Relaxed crystal structures

K2MgTe2 (Ibam), relaxed in r2SCAN:
{"group": "Ibam", "cell": {"a": 7.589, "b": 14.199, "c": 7.024}, "sites": [["Mg", "4a", 0, 0, 0.25], ["Te", "8j", 0.2038, 0.1089, 0], ["K", "8j", 0.1694, 0.3563, 0]]}

Mg3AlTe4 (P2/m), relaxed in r2SCAN:
{"group": "P2/m", "cell": {"a": 8.113, "b": 8.946, "c": 7.439, "beta": 88.73}, "sites": [["Al", "2m", 0.3545, 0, 0.9439], ["Te", "2m", 0.1406, 0, 0.2133], ["Mg", "2n", 0.185, 0.5, 0.8655], ["Te", "2n", 0.1496, 0.5, 0.2401], ["Mg", "4o", 0.3107, 0.2398, 0.3507], ["Te", "4o", 0.3433, 0.2439, 0.7302]]}

Mg15AlTe16 (C2/m), relaxed in r2SCAN:
{"group": "C2/m", "cell": {"a": 14.901, "b": 18.259, "c": 15.993, "beta": 89.51}, "sites": [["Al", "4i", 0.0364, 0, 0.0719], ["Mg", "8j", 0.8218, 0.1269, 0.0911], ["Mg", "8j", 0.8295, 0.3792, 0.0923], ["Mg", "4i", 0.5801, 0, 0.1649], ["Mg", "8j", 0.074, 0.248, 0.1661], ["Mg", "4i", 0.8333, 0, 0.3423], ["Mg", "4i", 0.3167, 0, 0.3413], ["Mg", "8j", 0.8265, 0.251, 0.3386], ["Mg", "8j", 0.0785, 0.1197, 0.4073], ["Mg", "8j", 0.0769, 0.3754, 0.4087], ["Te", "8j", 0.1373, 0.1208, 0.0826], ["Te", "8j", 0.1346, 0.373, 0.0804], ["Te", "4i", 0.8901, 0, 0.1697], ["Te", "4i", 0.3929, 0, 0.1765], ["Te", "8j", 0.8865, 0.251, 0.1708], ["Te", "4i", 0.135, 0, 0.3187], ["Te", "4i", 0.6453, 0, 0.3281], ["Te", "8j", 0.139, 0.249, 0.329], ["Te", "8j", 0.8886, 0.1267, 0.4191], ["Te", "8j", 0.8882, 0.376, 0.4188]]}

Mg15GaTe16 (C2/m), relaxed in r2SCAN:
{"group": "C2/m", "cell": {"a": 14.887, "b": 18.25, "c": 16, "beta": 89.58}, "sites": [["Ga", "4i", 0.0346, 0, 0.0695], ["Mg", "8j", 0.8208, 0.1274, 0.0915], ["Mg", "8j", 0.8287, 0.3797, 0.0925], ["Mg", "4i", 0.58, 0, 0.1644], ["Mg", "8j", 0.073, 0.2477, 0.1657], ["Mg", "4i", 0.834, 0, 0.3422], ["Mg", "4i", 0.3163, 0, 0.3417], ["Mg", "8j", 0.8261, 0.2512, 0.3389], ["Mg", "8j", 0.0785, 0.1197, 0.4071], ["Mg", "8j", 0.077, 0.3755, 0.4083], ["Te", "8j", 0.1363, 0.1206, 0.0816], ["Te", "8j", 0.1336, 0.3727, 0.0798], ["Te", "4i", 0.8892, 0, 0.1688], ["Te", "4i", 0.3927, 0, 0.1771], ["Te", "8j", 0.8855, 0.2515, 0.1712], ["Te", "4i", 0.1346, 0, 0.3184], ["Te", "4i", 0.6458, 0, 0.3274], ["Te", "8j", 0.1385, 0.249, 0.3285], ["Te", "8j", 0.8885, 0.1268, 0.4193], ["Te", "8j", 0.8881, 0.3761, 0.4192]]}

Mg26SiTe27 (R3m), relaxed in r2SCAN:
{"group": "R3m", "cell": {"a": 13.666, "c": 33.692}, "sites": [["Si", "3a", 0, 0, 0.945], ["Mg", "3a", 0, 0, 0.3338], ["Mg", "3a", 0, 0, 0.6668], ["Mg", "18c", 0.3345, 0.0036, 0.0009], ["Mg", "9b", 0.8947, 0.1053, 0.1109], ["Mg", "9b", 0.2217, 0.7783, 0.1106], ["Mg", "9b", 0.5551, 0.4449, 0.1104], ["Mg", "9b", 0.1109, 0.8891, 0.8881], ["Mg", "9b", 0.7771, 0.2229, 0.8878], ["Mg", "9b", 0.444, 0.556, 0.8892], ["Te", "3a", 0, 0, 0.078], ["Te", "3a", 0, 0, 0.4167], ["Te", "3a", 0, 0, 0.7496], ["Te", "18c", 0.3321, 0.0012, 0.0834], ["Te", "9b", 0.8889, 0.1111, 0.1945], ["Te", "9b", 0.2217, 0.7783, 0.1938], ["Te", "9b", 0.5548, 0.4452, 0.1936], ["Te", "9b", 0.1064, 0.8936, 0.9727], ["Te", "9b", 0.7773, 0.2227, 0.9711], ["Te", "9b", 0.445, 0.555, 0.9726]]}

Mg17AlTe18 (P2/m), relaxed in r2SCAN:
{"group": "P2/m", "cell": {"a": 7.459, "b": 13.72, "c": 23.985, "beta": 89.47}, "sites": [["Al", "2m", 0.068, 0, 0.0482], ["Mg", "4o", 0.648, 0.1644, 0.0636], ["Mg", "2n", 0.6482, 0.5, 0.0624], ["Mg", "4o", 0.1446, 0.3326, 0.1069], ["Mg", "2m", 0.8887, 0, 0.233], ["Mg", "4o", 0.8553, 0.3319, 0.2304], ["Mg", "4o", 0.3486, 0.1586, 0.2751], ["Mg", "2n", 0.3452, 0.5, 0.2742], ["Mg", "4o", 0.8476, 0.1668, 0.3915], ["Mg", "2n", 0.8455, 0.5, 0.3911], ["Mg", "2m", 0.349, 0, 0.4391], ["Mg", "4o", 0.3492, 0.3337, 0.4388], ["Te", "4o", 0.2705, 0.1615, 0.0527], ["Te", "2n", 0.2718, 0.5, 0.053], ["Te", "2m", 0.7868, 0, 0.1167], ["Te", "4o", 0.7688, 0.3322, 0.115], ["Te", "2m", 0.2506, 0, 0.2135], ["Te", "4o", 0.2313, 0.3306, 0.2203], ["Te", "4o", 0.7269, 0.1643, 0.2811], ["Te", "2n", 0.7215, 0.5, 0.2808], ["Te", "4o", 0.2228, 0.1669, 0.3859], ["Te", "2n", 0.2209, 0.5, 0.385], ["Te", "2m", 0.7258, 0, 0.4458], ["Te", "4o", 0.7257, 0.3336, 0.4459]]}

LiMg15Al2Te18 (P-1), relaxed in r2SCAN:
{"group": "P-1", "cell": {"a": 7.422, "b": 13.669, "c": 23.95, "alpha": 89.64, "beta": 89.71, "gamma": 89.92}, "sites": [["Al", "2i", 0.0716, -0.0002, 0.0479], ["Al", "2i", 0.3491, 0.1653, 0.2762], ["Li", "2i", 0.845, 0.3346, 0.2297], ["Mg", "2i", 0.6565, 0.1679, 0.0619], ["Mg", "2i", 0.6536, 0.8343, 0.0623], ["Mg", "2i", 0.6562, 0.4965, 0.0604], ["Mg", "2i", 0.1435, 0.3276, 0.1108], ["Mg", "2i", 0.1462, 0.6641, 0.1069], ["Mg", "2i", 0.869, 0.0062, 0.2328], ["Mg", "2i", 0.8516, 0.6668, 0.2301], ["Mg", "2i", 0.3489, 0.8417, 0.2755], ["Mg", "2i", 0.3546, 0.4997, 0.2751], ["Mg", "2i", 0.8368, 0.1676, 0.3898], ["Mg", "2i", 0.8463, 0.8335, 0.3913], ["Mg", "2i", 0.8433, 0.503, 0.3895], ["Mg", "2i", 0.3541, -0.0005, 0.4375], ["Mg", "2i", 0.3525, 0.3363, 0.4369], ["Mg", "2i", 0.3528, 0.6668, 0.4394], ["Te", "2i", 0.2748, 0.16, 0.0542], ["Te", "2i", 0.2735, 0.8384, 0.0553], ["Te", "2i", 0.2757, 0.4953, 0.0559], ["Te", "2i", 0.789, -0.0003, 0.1161], ["Te", "2i", 0.7706, 0.3313, 0.1156], ["Te", "2i", 0.7696, 0.6659, 0.1142], ["Te", "2i", 0.243, 0.0134, 0.2206], ["Te", "2i", 0.2279, 0.3245, 0.2265], ["Te", "2i", 0.2308, 0.671, 0.2209], ["Te", "2i", 0.705, 0.1692, 0.2809], ["Te", "2i", 0.7269, 0.8374, 0.2807], ["Te", "2i", 0.7258, 0.5002, 0.2806], ["Te", "2i", 0.2224, 0.1678, 0.3814], ["Te", "2i", 0.2231, 0.8338, 0.3858], ["Te", "2i", 0.2211, 0.5029, 0.3851], ["Te", "2i", 0.7311, 0.0002, 0.4478], ["Te", "2i", 0.7294, 0.3342, 0.4459], ["Te", "2i", 0.73, 0.6681, 0.4485]]}

LiMg15Al2Te18 (P-1), relaxed in r2SCAN:
{"group": "P-1", "cell": {"a": 8.725, "b": 13.653, "c": 23.958, "alpha": 89.61, "beta": 89.95, "gamma": 121.62}, "sites": [["Al", "2i", 0.0696, 0.0235, 0.0479], ["Al", "2i", 0.3538, 0.2842, 0.2768], ["Li", "2i", 0.8547, 0.2847, 0.2321], ["Mg", "2i", 0.6562, 0.06, 0.0623], ["Mg", "2i", 0.6458, 0.7141, 0.0624], ["Mg", "2i", 0.6656, 0.38, 0.0601], ["Mg", "2i", 0.151, 0.3756, 0.1106], ["Mg", "2i", 0.1418, 0.7137, 0.1073], ["Mg", "2i", 0.8791, 0.9682, 0.2318], ["Mg", "2i", 0.8406, 0.6145, 0.2294], ["Mg", "2i", 0.353, 0.9584, 0.2754], ["Mg", "2i", 0.3528, 0.6193, 0.2749], ["Mg", "2i", 0.8417, 0.1128, 0.3887], ["Mg", "2i", 0.847, 0.7842, 0.3909], ["Mg", "2i", 0.8403, 0.4488, 0.3917], ["Mg", "2i", 0.3568, 0.1178, 0.4374], ["Mg", "2i", 0.3524, 0.4538, 0.4374], ["Mg", "2i", 0.3526, 0.7849, 0.4386], ["Te", "2i", 0.2797, 0.2519, 0.054], ["Te", "2i", 0.2735, 0.9296, 0.0547], ["Te", "2i", 0.271, 0.5878, 0.0561], ["Te", "2i", 0.7835, 0.9288, 0.1153], ["Te", "2i", 0.781, 0.2593, 0.1183], ["Te", "2i", 0.7662, 0.5856, 0.1137], ["Te", "2i", 0.2515, 0.0976, 0.2204], ["Te", "2i", 0.2385, 0.4058, 0.2258], ["Te", "2i", 0.2209, 0.7437, 0.2215], ["Te", "2i", 0.7093, 0.4028, 0.2823], ["Te", "2i", 0.7242, 0.0761, 0.2806], ["Te", "2i", 0.7286, 0.7488, 0.28], ["Te", "2i", 0.2275, 0.2436, 0.3819], ["Te", "2i", 0.2223, 0.908, 0.3854], ["Te", "2i", 0.2184, 0.5752, 0.3846], ["Te", "2i", 0.7303, 0.9097, 0.4483], ["Te", "2i", 0.733, 0.243, 0.4469], ["Te", "2i", 0.7283, 0.5783, 0.4478]]}
